Relaxed surfaces of Ni2CrWO8 (Pmmn)

Miller indices refer to the conventional cell with roughly a = 6.2 Å, b = 5.6 Å, c = 8.3 Å. A slab's termination, or an adsorbate's site, needn't be the most stable one. Unless it was free, the lattice is the bulk crystal's, which may come from another functional.

A (210) slab (8 Cr, 16 Ni, 64 O and 8 W atoms), relaxed in r2SCAN:
96
Lattice="8.3428 0 0 0 12.7543 0 0 0 26.6409" pbc="T T F"
O 3.719 10.412 6.878
O 0.293 3.922 7.243
O 2.043 8.41 8.055
O 2.009 2.154 8.25
W 3.126 9.819 8.367
O 4.062 6.43 8.505
Cr 0.985 3.445 8.565
O 8.287 0.099 8.691
Ni 2.15 6.657 8.749
Ni 1.829 0.341 8.759
O 2.221 11.208 9.197
O 6.127 4.577 9.347
O 1.81 4.801 9.274
O 4.464 9.251 9.393
O 6.429 11.088 9.515
O 8.234 2.89 9.647
W 5.068 5.892 9.864
O 4.407 2.547 10.002
Ni 6.278 9.196 10.02
Cr 7.421 12.306 9.975
Ni 6.376 2.769 10.058
O 8.23 8.972 10.134
O 2.265 0.642 10.64
O 1.812 7.109 10.645
O 6.096 7.235 10.568
O 6.53 0.834 10.669
O 3.987 5.268 11.098
O 0.089 11.706 11.084
W 3.332 1.972 11.262
Ni 2.001 5.155 11.275
Cr 0.851 8.363 11.283
Ni 2.022 11.49 11.267
O 4.004 11.42 11.405
O 0.043 5.049 11.511
O 6.488 3.188 12.017
O 2.254 3.256 11.951
O 6.101 9.486 11.983
O 1.811 9.586 11.958
O 8.274 7.727 12.443
O 4.34 1.314 12.525
Ni 6.325 7.576 12.625
Ni 6.337 1.24 12.667
Cr 7.451 4.433 12.667
O 4.336 7.517 12.743
W 5.044 10.796 12.662
O 8.293 1.107 12.841
O 2.229 5.558 13.287
O 6.504 5.673 13.34
O 1.839 11.97 13.301
O 6.113 12.085 13.353
O 0.05 3.781 13.8
O 4.006 10.126 13.898
Cr 0.892 0.456 13.974
Ni 2.006 3.648 13.974
W 3.298 6.847 13.979
Ni 2.018 10.067 14.015
O 4.003 3.574 14.115
O 0.069 9.916 14.198
O 1.855 1.701 14.624
O 6.089 1.633 14.69
O 6.532 8.057 14.683
O 2.242 8.157 14.658
O 8.3 12.594 15.13
O 4.339 6.223 15.236
W 5.011 2.916 15.379
Ni 6.321 6.153 15.374
Cr 7.492 9.28 15.358
Ni 6.342 12.488 15.366
O 4.356 12.375 15.543
O 8.254 5.937 15.557
O 1.813 4.055 15.972
O 6.077 4.247 16.001
O 6.53 10.534 15.996
O 2.247 10.408 16.073
O 0.113 8.671 16.507
Ni 1.966 2.12 16.583
O 3.935 2.341 16.639
Ni 2.065 8.447 16.621
Cr 0.922 5.337 16.666
W 3.274 11.751 16.777
O 0.109 1.998 16.994
O 1.914 6.555 17.126
O 3.879 8.392 17.247
O 2.216 0.312 17.294
O 6.533 0.088 17.367
O 6.122 6.435 17.444
Ni 6.514 4.547 17.882
O 0.056 4.79 17.95
Ni 6.192 10.986 17.892
Cr 7.358 1.443 18.076
O 4.281 11.213 18.136
W 5.217 7.824 18.274
O 6.334 2.735 18.391
O 6.3 9.233 18.586
O 8.049 0.966 19.398
O 4.624 7.231 19.763

A (101) slab (6 Cr, 12 Ni, 48 O and 6 W atoms), relaxed in r2SCAN:
72
Lattice="5.5835 0 0 0 10.3717 0 0 0 29.4541" pbc="T T F"
O 1.396 6.692 7.318
O 1.396 1.39 7.484
O 2.817 4.033 7.476
O 5.558 4.033 7.476
W 1.396 3.127 8.021
Ni 4.188 4.948 8.515
Ni 1.396 10.336 8.71
Cr 1.396 6.898 8.865
O 1.396 8.509 9.206
O 2.831 6.19 9.491
O 5.544 6.19 9.491
O 1.396 3.104 9.784
O 4.188 3.456 9.821
O 4.188 8.661 9.937
O 0.015 0.594 9.963
O 2.777 0.594 9.963
Cr 4.188 10.172 10.489
Ni 4.188 6.925 10.872
Ni 1.396 1.649 11.104
W 4.188 3.551 11.562
O 4.188 5.252 11.972
O 4.188 10.159 12.098
O 0.063 2.704 12.229
O 2.729 2.704 12.229
O 2.86 7.659 12.29
O 5.515 7.659 12.29
O 1.396 0.18 12.409
O 1.396 5.129 12.455
W 1.396 6.808 12.941
Ni 4.188 8.72 13.441
Ni 1.396 3.456 13.574
Cr 1.396 0.191 14.022
O 1.396 1.718 14.536
O 2.809 9.79 14.569
O 5.566 9.79 14.569
O 1.396 6.821 14.693
O 4.188 7.212 14.761
O 4.188 1.943 14.918
O 0.017 4.243 14.885
O 2.774 4.243 14.885
Cr 4.188 3.47 15.432
Ni 4.188 0.205 15.88
Ni 1.396 5.313 16.013
W 4.188 7.225 16.513
O 4.188 3.481 17.045
O 4.188 8.904 16.999
O 2.855 0.957 17.225
O 5.52 0.957 17.225
O 0.068 6.374 17.164
O 2.723 6.374 17.164
O 1.396 3.874 17.357
O 1.396 8.781 17.482
W 1.396 0.11 17.893
Ni 4.188 2.012 18.35
Ni 1.396 7.108 18.582
Cr 1.396 3.861 18.965
O 2.806 3.067 19.491
O 5.569 3.067 19.491
O 1.396 5.372 19.517
O 1.396 0.205 19.633
O 4.188 0.557 19.671
O 0.04 7.843 19.963
O 2.752 7.843 19.963
O 4.188 5.523 20.248
Cr 4.188 7.135 20.589
Ni 4.188 3.697 20.744
Ni 1.396 9.084 20.939
W 4.188 0.534 21.434
O 4.188 2.271 21.97
O 0.025 10 21.978
O 2.766 10 21.978
O 4.188 7.341 22.136

A (211) slab (8 Cr, 16 Ni, 64 O and 8 W atoms), relaxed in r2SCAN:
96
Lattice="10.0388 0 0 3.8278 11.1399 0 0 0 26.1629" pbc="T T F"
O 7.613 0.669 7.088
O 2.479 0.481 7.401
O 2.936 7.85 8.588
O 13.558 10.626 8.573
W 8.095 0.178 8.656
O 1.877 5.094 8.727
O 7.791 7.819 8.72
O 8.374 10.686 8.748
Cr 3.006 0.13 8.835
O 6.893 5.236 8.878
Ni 4.374 9.041 9.306
Ni 9.257 9.014 9.253
O 10.886 10.017 9.281
Ni 2.476 3.419 9.412
Ni 7.622 3.574 9.443
W 12.018 6.7 9.523
O 5.957 10.084 9.544
Cr 6.962 6.738 9.612
O 2.922 1.586 9.822
O 8.069 1.699 9.755
O 4.225 4.153 9.84
O 10.333 7.308 9.866
O 9.314 4.244 10.013
O 5.406 7.334 9.955
O 2.835 6.488 11.041
O 7.759 6.523 11.004
O 1.56 3.417 11.177
O 6.7 3.399 11.167
O 8.839 9.093 11.199
O 3.827 9.188 11.243
O 5.946 0.736 11.311
O 0.789 0.643 11.382
W 4.985 3.938 11.414
Cr 10.014 3.958 11.453
Ni 9.415 7.243 11.75
Ni 2.435 1.649 11.783
Ni 7.617 1.693 11.784
Ni 4.489 7.336 11.795
O 9.21 2.791 12.214
Cr 3.844 10.613 12.173
W 8.889 10.627 12.163
O 4.099 2.699 12.262
O 9.985 5.365 12.382
O 5.033 5.456 12.389
O 8.478 0.008 12.525
O 11.064 8.073 12.5
O 7.184 11.136 12.51
O 6.127 8.098 12.617
O 4.634 10.316 13.546
O 8.494 7.267 13.638
O 3.577 7.279 13.653
O 9.735 10.341 13.663
O 1.901 1.819 13.774
O 6.987 1.909 13.78
O 7.762 4.483 13.949
O 2.834 4.575 13.901
Cr 6.917 7.801 13.99
W 11.911 7.787 14
Ni 7.557 0.031 14.413
Ni 4.498 5.626 14.38
Ni 9.355 5.581 14.379
Ni 6.273 11.078 14.368
W 1.948 3.336 14.749
Cr 6.959 3.316 14.71
O 6.144 6.631 14.781
O 11.026 6.539 14.852
O 6.935 9.226 14.92
O 5.373 3.858 14.986
O 10.272 3.875 14.996
O 11.961 9.321 14.964
O 4.098 0.787 15.122
O 9.213 0.752 15.159
O 7.658 3.03 16.15
O 5.355 11.08 16.208
O 2.708 3.121 16.323
O 4.011 5.689 16.341
O 10.467 11.106 16.297
O 8.903 5.575 16.408
Cr 10.01 0.537 16.551
W 4.954 0.574 16.64
O 4.804 8.33 16.619
Ni 9.35 3.7 16.72
Ni 4.457 3.855 16.751
O 9.914 8.397 16.882
Ni 6.387 9.374 16.857
Ni 11.542 9.4 16.91
O 10.079 2.039 17.285
Cr 3.927 7.144 17.327
O 5.056 2.18 17.436
O 12.425 7.729 17.415
O 13.009 10.595 17.443
W 8.877 7.096 17.507
O 7.242 7.788 17.59
O 7.825 10.565 17.575
O 4.454 6.793 18.762
O 9.359 6.606 19.075

A (001) slab (4 Cr, 8 Ni, 32 O and 4 W atoms), relaxed in r2SCAN:
48
Lattice="5.5835 0 0 0 6.1621 0 0 0 31.5199" pbc="T T F"
O 1.396 0.246 7.418
O 1.396 2.838 7.42
Cr 1.396 1.541 8.308
O 2.874 1.54 9.256
O 5.502 1.54 9.256
Ni 4.188 0.039 9.537
Ni 4.188 3.042 9.537
O 2.884 4.622 9.608
O 5.491 4.622 9.608
W 1.396 4.622 10.66
O 4.188 0.119 11.506
O 4.188 2.962 11.506
O 1.396 3.233 11.727
O 1.396 6.01 11.726
W 4.188 1.541 12.525
O 0.077 1.541 13.578
O 2.715 1.541 13.578
Ni 1.396 3.097 13.747
Ni 1.396 6.146 13.746
O 0.017 4.622 13.923
O 2.774 4.622 13.923
Cr 4.188 4.622 14.871
O 1.396 0.226 15.716
O 1.396 2.855 15.716
O 4.188 3.307 15.804
O 4.188 5.936 15.804
Cr 1.396 1.54 16.649
O 2.809 1.54 17.597
O 5.566 1.54 17.597
Ni 4.188 0.016 17.773
Ni 4.188 3.065 17.773
O 2.869 4.622 17.942
O 5.507 4.622 17.942
W 1.396 4.622 18.995
O 4.188 0.152 19.794
O 4.188 2.929 19.793
O 1.396 3.2 20.014
O 1.396 6.043 20.014
W 4.188 1.54 20.859
O 0.092 1.541 21.912
O 2.699 1.541 21.912
Ni 1.396 3.12 21.982
Ni 1.396 6.124 21.982
O 0.082 4.622 22.264
O 2.71 4.622 22.264
Cr 4.188 4.621 23.212
O 4.188 3.324 24.1
O 4.188 5.916 24.102
